Relaxed structures from a DFT study of B on C's site next to O on C's site in SiC (F-43m)

They can include metastable forms and reference structures, such as a clean host or a free molecule. Learned potentials proposed many of the starting structures, and made any amorphous part.

A periodic cell (BC126OSi128, charge +1), relaxed in HSE06:
256
Lattice="-8.6979 8.6979 8.6979 8.6979 -8.6979 8.6979 8.6979 8.6979 -8.6979" pbc="T T T"
Si 8.644 6.547 -6.47
Si 6.522 8.7 -6.517
C 9.79 7.59 -5.458
C 5.438 7.608 -5.438
Si 8.696 4.347 -4.332
Si 6.513 6.529 -4.339
Si 10.87 6.522 -4.34
Si 8.69 8.7 -4.348
Si 4.346 13.046 -4.345
C 7.611 3.263 -3.261
C 11.957 3.263 -3.265
C 5.436 5.435 -3.263
C 9.785 5.436 -3.261
C 3.262 7.612 -3.262
C 7.612 7.608 -3.264
C 5.436 9.783 -3.262
Si 4.354 2.182 -2.181
Si 8.702 2.178 -2.171
Si 13.048 2.174 -2.173
Si 10.875 4.349 -2.169
Si 2.175 4.352 -2.175
Si 6.524 4.351 -2.171
Si 4.347 6.526 -2.174
Si 8.698 6.525 -2.169
Si 2.174 8.698 -2.174
Si 6.523 8.7 -2.173
Si 4.348 10.877 -2.175
C 3.265 1.096 -1.091
C 7.619 1.097 -1.088
C 11.961 1.087 -1.088
C 5.438 3.265 -1.088
C 9.788 3.265 -1.087
C 3.262 5.437 -1.089
C 7.611 5.437 -1.087
C 1.087 7.61 -1.088
C 5.436 7.612 -1.088
C 3.26 9.787 -1.086
C 5.455 11.936 -1.08
C 1.07 11.951 -1.07
B 3.253 14.105 -1.079
Si 4.375 0.026 -0.013
Si 8.699 0.002 0
Si 13.045 -0.001 0
Si 2.176 2.185 -0.002
Si 6.529 2.181 -0.002
Si 10.874 2.174 0.002
Si 4.349 4.352 -0.001
Si 8.7 4.351 0.002
Si 2.175 6.523 -0.001
Si 6.522 6.525 0.001
Si 4.348 8.698 0
Si 2.172 10.859 0.002
C 3.26 -1.054 1.109
C 7.613 -1.084 1.088
C 1.085 1.098 1.089
C 5.441 1.097 1.092
C 9.786 1.087 1.086
C 14.14 1.081 1.085
C 3.262 3.265 1.087
C 7.611 3.264 1.087
C 11.962 3.26 1.088
C 1.088 5.437 1.085
C 5.434 5.437 1.085
C 9.786 5.437 1.088
C 3.262 7.61 1.087
C 7.609 7.612 1.086
C 1.085 9.778 1.089
C 5.433 9.786 1.089
C -1.085 11.962 1.097
C 3.244 11.951 1.103
C -1.066 16.288 1.081
O 0.973 14.05 1.201
Si 8.699 -2.174 2.175
Si 13.04 -2.173 2.174
Si 2.172 0.028 2.178
Si 6.527 0.001 2.174
Si 10.871 -0.003 2.171
Si -0.003 2.186 2.177
Si 4.349 2.181 2.176
Si 8.698 2.174 2.172
Si 13.048 2.172 2.176
Si 10.873 4.348 2.176
Si -2.177 4.351 2.176
Si 2.175 4.352 2.176
Si 6.52 4.351 2.17
Si 0.001 6.521 2.173
Si 4.35 6.523 2.175
Si 8.697 6.524 2.173
Si 2.175 8.689 2.177
Si 6.523 8.697 2.176
Si -0.002 10.852 2.175
Si 4.35 10.859 2.189
Si 2.208 12.986 2.225
C 3.237 14.142 3.235
C 7.618 -3.262 3.269
C 11.959 -3.26 3.26
C 5.432 -1.087 3.259
C 9.785 -1.086 3.262
C -1.085 1.086 3.259
C 3.259 1.094 3.267
C 7.61 1.088 3.262
C 11.959 1.078 3.254
C -3.262 3.26 3.261
C 1.087 3.265 3.263
C 5.436 3.264 3.263
C 9.782 3.258 3.258
C -1.084 5.437 3.258
C 3.264 5.437 3.265
C 7.602 5.436 3.253
C -3.26 7.613 3.259
C 1.088 7.608 3.262
C 5.437 7.61 3.264
C -1.088 9.785 3.262
C 3.261 9.776 3.269
C 1.076 11.962 3.259
C 5.435 11.958 3.262
C -1.087 14.125 3.261
Si 13.043 -4.347 4.348
Si 6.525 -2.175 4.346
Si 10.871 -2.173 4.349
Si 4.348 0.001 4.348
Si 8.696 -0.001 4.349
Si 13.044 0.002 4.349
Si 6.521 2.173 4.347
Si 10.872 2.166 4.338
Si 8.689 4.349 4.333
Si -2.171 6.523 4.345
Si 6.526 6.523 4.347
Si 0.001 8.694 4.349
Si -2.175 10.873 4.349
Si 4.35 13.039 4.346
Si 8.702 -4.347 4.352
Si -2.177 2.177 4.351
Si 2.174 2.181 4.352
Si 4.351 4.35 4.352
Si -0.002 4.351 4.35
Si 2.174 6.521 4.352
Si 4.351 8.691 4.355
Si 2.18 10.861 4.358
C 7.608 -5.434 5.436
C 11.96 -5.433 5.434
C 5.427 -3.26 5.427
C 9.787 -3.261 5.438
C 3.259 -1.089 5.431
C 7.608 -1.088 5.435
C 1.089 1.081 5.429
C 5.434 1.086 5.435
C 9.783 1.088 5.439
C 11.952 3.239 5.416
C -1.087 3.26 5.436
C 3.262 3.264 5.439
C 7.61 3.26 5.436
C -3.251 5.438 5.425
C 1.086 5.436 5.437
C 5.445 5.438 5.445
C 9.762 5.434 5.41
C -1.085 7.613 5.434
C 3.263 7.608 5.44
C 7.612 7.611 5.44
C -3.259 9.79 5.432
C 1.086 9.787 5.435
C 5.436 9.784 5.438
Si 8.695 -6.517 6.523
Si 6.52 -4.348 6.52
Si 4.346 -2.176 6.524
Si 8.697 -2.175 6.522
Si 2.174 -0.001 6.524
Si 6.517 -0.007 6.521
Si -0.003 2.172 6.522
Si 4.347 2.174 6.522
Si 8.683 2.161 6.522
Si -2.179 4.348 6.526
Si 2.172 4.35 6.524
Si 6.526 4.341 6.521
Si 10.848 4.332 6.488
Si -0.002 6.523 6.523
Si 4.348 6.522 6.526
Si 8.71 6.523 6.509
Si -4.331 6.555 6.505
Si -2.162 8.71 6.521
Si 2.175 8.696 6.525
Si 6.524 8.699 6.524
C 7.605 -7.604 7.613
C 5.433 -5.434 7.61
C 9.784 -5.433 7.609
C 3.262 -3.262 7.611
C 7.607 -3.261 7.607
C 1.09 -1.089 7.611
C 5.432 -1.09 7.609
C -1.08 1.078 7.61
C 3.262 1.087 7.609
C 7.602 1.079 7.611
C 1.086 3.26 7.608
C 5.439 3.263 7.612
C -1.089 5.436 7.61
C 3.261 5.436 7.61
C 7.637 5.444 7.634
C -3.238 7.636 7.609
C 1.086 7.611 7.609
C 5.441 7.609 7.613
Si -6.383 6.692 8.557
Si 8.694 -8.67 8.7
Si 6.52 -6.517 8.698
Si 4.348 -4.348 8.7
Si 8.696 -4.346 8.697
Si 2.176 -2.175 8.7
Si 6.52 -2.177 8.698
Si 0.003 -0.003 8.699
Si 4.346 -0.002 8.697
Si 8.695 -0.008 8.696
Si -2.165 2.166 8.697
Si 2.172 2.174 8.696
Si 6.514 2.163 8.691
Si -4.314 4.332 8.722
Si -0.002 4.348 8.697
Si 4.343 4.349 8.695
Si 8.647 4.288 8.663
Si -2.171 6.527 8.697
Si 2.171 6.523 8.696
Si 6.514 6.522 8.7
C 7.608 -5.433 9.785
C 5.435 -3.262 9.786
C 3.262 -1.086 9.786
C 7.609 -1.09 9.784
C 1.088 1.087 9.784
C 5.436 1.089 9.786
C -1.084 3.258 9.787
C 3.261 3.265 9.781
C -3.236 5.434 9.808
C 1.086 5.437 9.783
C 5.435 5.436 9.784
C 3.261 7.608 9.781
Si 4.348 -2.175 10.874
Si 2.174 0.002 10.87
Si 6.523 -0.004 10.871
Si 0.002 2.174 10.872
Si 4.345 2.178 10.867
Si -2.159 4.349 10.881
Si 6.506 4.347 10.874
Si 2.172 4.351 10.87
Si -4.335 6.523 10.86
C 3.261 -3.262 11.961
C 1.086 -1.084 11.956
C -1.088 1.088 11.96
C 3.262 1.097 11.951
C 1.087 3.264 11.958
C 5.435 3.263 11.959
Si 2.174 -2.171 13.043
Si 0 0.001 13.043
Si 4.351 0.012 13.033
Si -2.173 2.173 13.049
Si 2.176 2.181 13.04
C 3.263 -1.061 14.11
C 1.082 1.097 14.129
Si 2.187 0.026 15.195
C 1.065 -1.054 16.31

A periodic cell (BC126OSi128, charge +1), relaxed in DD-r2SCAN (15.3% exact exchange):
256
Lattice="-8.6886 8.6886 8.6886 8.6886 -8.6886 8.6886 8.6886 8.6886 -8.6886" pbc="T T T"
Si 8.634 6.538 -6.462
Si 6.514 8.69 -6.508
C 9.779 7.581 -5.453
C 5.431 7.599 -5.431
C 5.43 11.945 -5.43
Si 8.686 4.341 -4.327
Si 6.505 6.521 -4.334
Si 10.857 6.514 -4.335
Si 8.68 8.69 -4.342
Si 6.513 10.863 -4.341
Si 4.34 13.031 -4.339
C 7.602 3.259 -3.257
C 11.944 3.259 -3.261
C 5.43 5.429 -3.258
C 9.774 5.429 -3.257
C 3.258 7.603 -3.257
C 7.603 7.599 -3.26
C 5.43 9.772 -3.258
Si 4.349 2.18 -2.178
Si 8.692 2.175 -2.167
Si 13.033 2.17 -2.17
Si 2.172 4.347 -2.172
Si 6.516 4.346 -2.168
Si 10.862 4.343 -2.166
Si 4.342 6.519 -2.17
Si 8.688 6.517 -2.165
Si 2.17 8.688 -2.171
Si 6.515 8.69 -2.169
Si 4.343 10.865 -2.171
C 3.261 1.095 -1.089
C 7.61 1.095 -1.086
C 11.947 1.085 -1.086
C 5.431 3.261 -1.086
C 9.777 3.26 -1.085
C 14.115 3.26 -1.086
C 3.258 5.431 -1.086
C 7.602 5.431 -1.085
C 1.085 7.601 -1.086
C 5.429 7.603 -1.086
C 3.255 9.776 -1.083
C 7.609 9.766 -1.085
C 1.068 11.938 -1.067
C 5.448 11.924 -1.078
B 3.248 14.09 -1.077
Si -0.004 0.026 0.003
Si 4.371 0.027 -0.013
Si 8.689 0.002 0.001
Si 13.031 -0.002 0.001
Si 2.173 2.182 -0.002
Si 6.522 2.178 -0.001
Si 10.861 2.171 0.003
Si 4.344 4.347 0
Si 8.69 4.346 0.003
Si 2.172 6.515 0
Si 6.514 6.518 0.002
Si 4.342 8.688 0.001
Si 2.168 10.847 0.003
C 3.256 -1.053 1.107
C 7.604 -1.084 1.088
C 1.083 1.096 1.088
C 5.435 1.095 1.092
C 9.775 1.085 1.086
C 14.125 1.079 1.085
C 3.258 3.261 1.087
C 7.602 3.26 1.086
C 11.948 3.256 1.087
C 1.086 5.43 1.085
C 5.427 5.431 1.085
C 9.775 5.43 1.088
C 3.258 7.601 1.087
C 7.6 7.603 1.086
C 1.083 9.767 1.089
C 5.426 9.775 1.089
C -1.085 11.948 1.097
C 3.239 11.938 1.104
C -1.064 16.269 1.082
O 0.967 14.029 1.205
Si 8.689 -2.172 2.174
Si 13.026 -2.172 2.173
Si 2.169 0.026 2.175
Si 6.519 0 2.173
Si 10.859 -0.003 2.17
Si -0.004 2.183 2.175
Si 4.343 2.178 2.175
Si 8.688 2.171 2.171
Si 13.033 2.169 2.175
Si -2.175 4.346 2.175
Si 2.172 4.347 2.174
Si 6.512 4.345 2.169
Si 10.861 4.343 2.175
Si 0 6.513 2.172
Si 4.344 6.515 2.174
Si 8.686 6.517 2.171
Si 2.172 8.679 2.176
Si 6.515 8.687 2.175
Si -0.002 10.84 2.174
Si 4.344 10.847 2.188
Si 2.204 12.971 2.224
C 3.232 14.126 3.232
C 7.609 -3.259 3.266
C 11.945 -3.257 3.258
C 5.425 -1.087 3.256
C 9.774 -1.085 3.26
C -1.085 1.084 3.257
C 3.254 1.091 3.264
C 7.601 1.086 3.26
C 11.946 1.077 3.251
C 1.085 3.261 3.261
C 5.429 3.26 3.261
C 9.771 3.254 3.255
C -1.084 5.43 3.255
C 3.26 5.43 3.262
C 7.594 5.43 3.251
C -3.257 7.604 3.256
C 1.086 7.599 3.26
C 5.43 7.601 3.262
C -1.087 9.773 3.259
C 3.256 9.765 3.267
C 7.601 9.774 3.259
C 1.075 11.948 3.256
C 5.429 11.945 3.259
C -1.087 14.109 3.258
Si 8.692 -4.343 4.348
Si 13.028 -4.342 4.344
Si 6.517 -2.173 4.342
Si 10.859 -2.171 4.346
Si 4.342 0 4.344
Si 8.686 -0.001 4.345
Si 13.03 0.002 4.346
Si 2.17 2.178 4.348
Si 6.513 2.17 4.343
Si 10.86 2.163 4.335
Si -0.003 4.346 4.347
Si 4.346 4.344 4.348
Si 8.679 4.344 4.33
Si -2.169 6.516 4.341
Si 2.171 6.514 4.348
Si 6.518 6.516 4.343
Si 0 8.684 4.345
Si -2.173 10.861 4.345
Si 4.345 13.024 4.342
Si 4.345 8.681 4.351
Si 2.177 10.848 4.354
C 7.6 -5.429 5.431
C 11.946 -5.428 5.429
C 5.421 -3.257 5.422
C 9.776 -3.258 5.433
C 3.254 -1.089 5.426
C 7.599 -1.088 5.43
C 1.087 1.079 5.424
C 5.427 1.084 5.43
C 9.771 1.086 5.434
C 11.938 3.235 5.412
C -1.087 3.256 5.431
C 3.258 3.26 5.434
C 7.601 3.256 5.431
C -3.248 5.431 5.419
C 1.084 5.43 5.432
C 5.438 5.431 5.44
C 9.751 5.428 5.405
C -1.084 7.604 5.429
C 3.259 7.599 5.435
C 7.604 7.602 5.436
C -3.256 9.78 5.427
C 1.084 9.775 5.431
C 5.43 9.773 5.433
Si 8.685 -6.51 6.517
Si 6.512 -4.344 6.515
Si 4.34 -2.175 6.517
Si 8.687 -2.173 6.516
Si 2.17 -0.002 6.518
Si 6.509 -0.007 6.515
Si -0.003 2.169 6.516
Si 4.341 2.17 6.515
Si 8.673 2.158 6.516
Si -2.178 4.342 6.52
Si 2.168 4.344 6.517
Si 6.518 4.336 6.515
Si 10.836 4.328 6.483
Si -4.327 6.547 6.498
Si -0.003 6.516 6.517
Si 4.343 6.514 6.52
Si 8.7 6.515 6.503
Si -2.16 8.7 6.515
Si 2.172 8.686 6.519
Si 6.517 8.689 6.518
C 7.596 -7.597 7.606
C 9.773 -5.428 7.602
C 3.257 -3.259 7.603
C 7.598 -3.258 7.6
C 1.088 -1.089 7.603
C 5.425 -1.09 7.601
C 3.257 1.085 7.601
C 7.593 1.077 7.604
C 1.084 3.256 7.6
C 5.432 3.259 7.605
C -1.088 5.43 7.603
C 3.257 5.43 7.603
C 7.629 5.437 7.628
C -3.235 7.628 7.601
C 1.084 7.603 7.602
C 5.435 7.599 7.606
Si -6.373 6.688 8.544
Si 6.513 -6.511 8.69
Si 4.343 -4.344 8.692
Si 8.686 -4.342 8.688
Si 2.173 -2.173 8.692
Si 6.512 -2.175 8.689
Si 0.002 -0.003 8.69
Si 4.341 -0.003 8.688
Si 8.684 -0.009 8.688
Si -2.164 2.163 8.689
Si 2.169 2.171 8.687
Si 6.506 2.159 8.683
Si -4.311 4.328 8.713
Si -0.003 4.343 8.688
Si 4.337 4.343 8.687
Si 8.637 4.282 8.656
Si -2.169 6.519 8.689
Si 2.168 6.515 8.688
Si 6.507 6.514 8.692
C 7.6 -5.428 9.775
C 5.428 -3.259 9.776
C 3.258 -1.086 9.776
C 7.6 -1.089 9.774
C 1.086 1.086 9.774
C 5.43 1.087 9.776
C -1.084 3.255 9.778
C 3.256 3.26 9.772
C -3.234 5.428 9.798
C 1.084 5.43 9.774
C 5.429 5.429 9.775
C 3.257 7.6 9.772
Si -4.331 6.515 10.849
Si 4.343 -2.173 10.863
Si 2.171 0.002 10.859
Si 6.515 -0.005 10.86
Si 0.001 2.171 10.861
Si 4.339 2.175 10.856
Si -2.158 4.344 10.87
Si 2.169 4.346 10.859
Si 6.498 4.341 10.863
C 3.257 -3.259 11.949
C 1.084 -1.084 11.944
C 3.258 1.095 11.939
C 1.085 3.26 11.946
C 5.429 3.259 11.947
Si 2.171 -2.169 13.029
Si -0.001 0 13.03
Si 4.346 0.011 13.02
Si -2.171 2.17 13.036
Si 2.173 2.178 13.027
C 3.259 -1.061 14.096
C 1.08 1.095 14.114
Si 2.184 0.027 15.178
C 1.065 -1.053 16.293

A periodic cell (BC126OSi128, charge +1), relaxed in r2SCAN:
256
Lattice="-8.7133 8.7133 8.7133 8.7133 -8.7133 8.7133 8.7133 8.7133 -8.7133" pbc="T T T"
Si 8.657 6.56 -6.479
Si 6.532 8.715 -6.527
C 9.807 7.603 -5.467
C 5.446 7.621 -5.447
C 5.445 11.979 -5.445
Si 8.705 8.715 -4.354
Si 4.353 13.068 -4.352
Si 8.711 4.354 -4.339
Si 6.524 6.54 -4.346
Si 10.888 6.532 -4.347
C 7.624 3.268 -3.267
C 11.978 3.268 -3.269
C 5.445 5.445 -3.267
C 9.802 5.445 -3.266
C 3.267 7.625 -3.267
C 7.625 7.621 -3.268
C 5.445 9.8 -3.267
Si 4.362 2.186 -2.184
Si 8.717 2.181 -2.174
Si 13.071 2.176 -2.175
Si 2.178 4.359 -2.178
Si 6.535 4.359 -2.174
Si 10.893 4.356 -2.172
Si 4.354 6.537 -2.176
Si 8.712 6.536 -2.172
Si 2.176 8.713 -2.177
Si 6.533 8.715 -2.175
Si 4.355 10.896 -2.177
C 3.27 1.098 -1.092
C 7.632 1.098 -1.089
C 11.981 1.088 -1.088
C 1.088 3.27 -1.09
C 5.447 3.27 -1.089
C 9.805 3.27 -1.088
C 14.156 3.269 -1.089
C 3.267 5.446 -1.09
C 7.624 5.447 -1.088
C 1.088 7.623 -1.089
C 5.444 7.625 -1.089
C 3.264 9.804 -1.086
C 7.63 9.793 -1.088
C 1.071 11.971 -1.071
C 5.464 11.958 -1.081
B 3.258 14.13 -1.08
Si -0.003 0.026 0.002
Si 4.383 0.026 -0.013
Si 8.714 0.002 0.001
Si 13.068 -0.002 0.001
Si 2.18 2.188 -0.002
Si 6.541 2.184 -0.001
Si 10.892 2.178 0.003
Si 4.356 4.359 -0.001
Si 8.715 4.358 0.003
Si 2.178 6.534 0
Si 6.533 6.536 0.002
Si 4.355 8.713 0.002
Si 2.174 10.878 0.004
C 3.266 -1.056 1.11
C 7.626 -1.087 1.091
C 1.086 1.099 1.091
C 5.45 1.098 1.095
C 9.803 1.089 1.089
C 14.165 1.082 1.088
C 3.267 3.27 1.09
C 7.624 3.269 1.09
C 11.982 3.265 1.091
C 1.089 5.446 1.088
C 5.443 5.446 1.088
C 9.803 5.446 1.091
C 3.267 7.623 1.09
C 7.622 7.625 1.089
C 1.086 9.795 1.092
C 5.442 9.803 1.092
C -1.088 11.982 1.1
C 3.249 11.971 1.107
C -1.068 16.317 1.085
O 0.971 14.073 1.206
Si 8.714 -2.178 2.18
Si 13.063 -2.178 2.179
Si 2.175 0.026 2.181
Si 6.538 0 2.179
Si 10.89 -0.003 2.176
Si -0.003 2.189 2.181
Si 4.356 2.184 2.181
Si 8.712 2.177 2.177
Si 13.07 2.176 2.181
Si -2.181 4.358 2.181
Si 2.178 4.359 2.18
Si 6.531 4.358 2.175
Si 10.891 4.355 2.181
Si 0 6.532 2.178
Si 4.357 6.534 2.18
Si 8.711 6.535 2.178
Si 2.178 8.704 2.182
Si 6.534 8.712 2.181
Si -0.002 10.871 2.18
Si 4.357 10.877 2.194
Si 2.213 13.006 2.232
C 3.243 14.166 3.242
C 7.631 -3.268 3.276
C 11.979 -3.267 3.267
C 5.44 -1.09 3.266
C 9.802 -1.088 3.269
C -1.088 1.087 3.266
C 3.263 1.094 3.273
C 7.622 1.089 3.269
C 11.979 1.08 3.261
C 1.088 3.27 3.27
C 5.445 3.269 3.27
C 9.799 3.264 3.265
C -1.087 5.446 3.265
C 3.269 5.446 3.272
C 7.615 5.445 3.26
C -3.267 7.626 3.265
C 1.089 7.621 3.269
C 5.446 7.622 3.271
C -1.09 9.801 3.268
C 3.266 9.793 3.276
C 7.622 9.802 3.269
C 1.078 11.982 3.266
C 5.445 11.979 3.269
C -1.09 14.15 3.268
Si 10.891 2.17 4.348
Si 8.704 4.356 4.342
Si 8.716 -4.355 4.36
Si 13.066 -4.355 4.356
Si 6.535 -2.179 4.354
Si 10.89 -2.177 4.358
Si 4.355 0 4.356
Si 8.71 -0.001 4.357
Si 13.067 0.002 4.358
Si -2.182 2.181 4.36
Si 2.177 2.184 4.36
Si 6.531 2.176 4.355
Si -0.003 4.358 4.359
Si 4.358 4.356 4.36
Si -2.175 6.534 4.353
Si 2.177 6.532 4.36
Si 6.537 6.534 4.356
Si 0 8.709 4.358
Si 4.358 8.706 4.364
Si -2.179 10.892 4.357
Si 2.184 10.878 4.367
Si 4.358 13.061 4.356
C 7.621 -5.445 5.447
C 11.98 -5.443 5.444
C 5.436 -3.267 5.438
C 9.804 -3.267 5.448
C 3.263 -1.092 5.441
C 7.62 -1.091 5.446
C 1.09 1.082 5.44
C 5.442 1.087 5.446
C 9.799 1.089 5.45
C 11.972 3.244 5.427
C -1.09 3.266 5.446
C 3.267 3.269 5.449
C 7.622 3.265 5.447
C -3.257 5.447 5.435
C 1.087 5.445 5.448
C 9.779 5.444 5.421
C -1.087 7.626 5.444
C -3.265 9.808 5.443
C 1.087 9.803 5.446
C 5.446 9.8 5.449
C 5.453 5.447 5.455
C 3.268 7.62 5.451
C 7.625 7.623 5.451
Si 8.71 -6.529 6.536
Si 6.531 -4.357 6.533
Si 4.352 -2.181 6.536
Si 8.711 -2.18 6.534
Si 2.177 -0.002 6.536
Si 6.528 -0.008 6.533
Si -0.004 2.176 6.535
Si 4.353 2.176 6.534
Si 8.697 2.164 6.534
Si 6.536 4.348 6.533
Si 10.867 4.341 6.502
Si -2.184 4.355 6.538
Si 2.175 4.357 6.536
Si -0.003 6.534 6.536
Si 4.355 6.532 6.539
Si 8.725 6.534 6.521
Si -4.34 6.566 6.517
Si -2.166 8.724 6.533
Si 2.178 8.71 6.538
Si 6.535 8.714 6.537
C 7.618 -7.619 7.628
C 3.267 -3.268 7.625
C 7.62 -3.267 7.622
C 1.091 -1.092 7.625
C 5.44 -1.093 7.623
C 3.266 1.088 7.623
C 7.615 1.08 7.625
C 1.087 3.265 7.622
C 5.447 3.268 7.626
C -1.092 5.446 7.625
C 3.266 5.445 7.625
C 7.649 5.452 7.648
C -3.244 7.65 7.623
C 1.087 7.624 7.624
C 5.45 7.621 7.628
Si -6.393 6.704 8.571
Si 6.531 -6.529 8.715
Si 4.355 -4.357 8.717
Si 8.711 -4.354 8.713
Si 2.179 -2.179 8.716
Si 6.531 -2.181 8.714
Si 0.002 -0.003 8.715
Si 4.353 -0.003 8.713
Si 8.709 -0.009 8.713
Si -2.17 2.17 8.714
Si 2.175 2.178 8.712
Si 6.524 2.165 8.707
Si -4.324 4.341 8.737
Si 8.659 4.292 8.678
Si -0.003 4.355 8.713
Si 4.35 4.356 8.711
Si -2.175 6.538 8.714
Si 2.175 6.534 8.712
Si 6.525 6.532 8.716
C 7.621 -5.443 9.803
C 5.443 -3.268 9.804
C 3.267 -1.089 9.804
C 7.622 -1.092 9.802
C 1.089 1.089 9.802
C 5.445 1.09 9.804
C -1.087 3.264 9.806
C 3.266 3.27 9.799
C -3.243 5.444 9.826
C 1.087 5.446 9.802
C 5.444 5.445 9.803
C 3.266 7.621 9.8
Si 4.355 -2.179 10.894
Si 2.177 0.002 10.89
Si 6.533 -0.005 10.891
Si 0.001 2.177 10.892
Si 4.352 2.181 10.887
Si -2.164 4.356 10.901
Si 2.175 4.358 10.89
Si 6.517 4.354 10.894
Si -4.343 6.534 10.88
C 3.266 -3.268 11.983
C 1.087 -1.087 11.978
C 3.267 1.098 11.973
C 1.088 3.27 11.98
C 5.444 3.268 11.98
Si 2.177 -2.175 13.067
Si -0.001 0 13.067
Si 4.358 0.011 13.057
Si -2.177 2.176 13.073
Si 2.179 2.185 13.064
C 3.268 -1.064 14.136
C 1.083 1.098 14.154
Si 2.191 0.026 15.222
C 1.068 -1.056 16.339
